Relaxed structures from a DFT study of gaseous Ga(OAc); name: (acetato)gallium

They can include metastable forms and fragments. An ion may have rearranged or come apart. Learned potentials proposed many of the starting structures.

The neutral form of Ga(OAc) (2 C, 1 Ga, 3 H and 2 O atoms, singlet), relaxed in ωB97X-D3(BJ):
8
pbc="F F F"
Ga 1.12 -2.666 0.05
O 1.233 -0.621 0.647
C 0.15 -0.389 0.028
C -0.423 0.999 -0.015
O -0.431 -1.343 -0.575
H -0.132 1.556 0.875
H -1.506 0.957 -0.119
H -0.011 1.507 -0.891

The cation of Ga(OAc) (2 C, 1 Ga, 3 H and 2 O atoms, charge +1, doublet), relaxed in ωB97X-D3(BJ):
8
pbc="F F F"
Ga 1.053 -2.494 0.064
O 1.25 -0.653 0.643
C 0.15 -0.387 0.031
C -0.419 0.98 -0.016
O -0.411 -1.385 -0.558
H -0.108 1.545 0.86
H -1.502 0.929 -0.113
H -0.012 1.465 -0.91

The anion of Ga(OAc) (2 C, 1 Ga, 3 H and 2 O atoms, charge -1, doublet), relaxed in ωB97X-D3(BJ):
8
pbc="F F F"
Ga 1.155 -2.843 0.011
O 1.243 -0.546 0.682
C 0.169 -0.379 0.055
C -0.434 1.015 -0.023
O -0.425 -1.32 -0.545
H -0.146 1.604 0.849
H -1.52 0.958 -0.11
H -0.043 1.51 -0.918
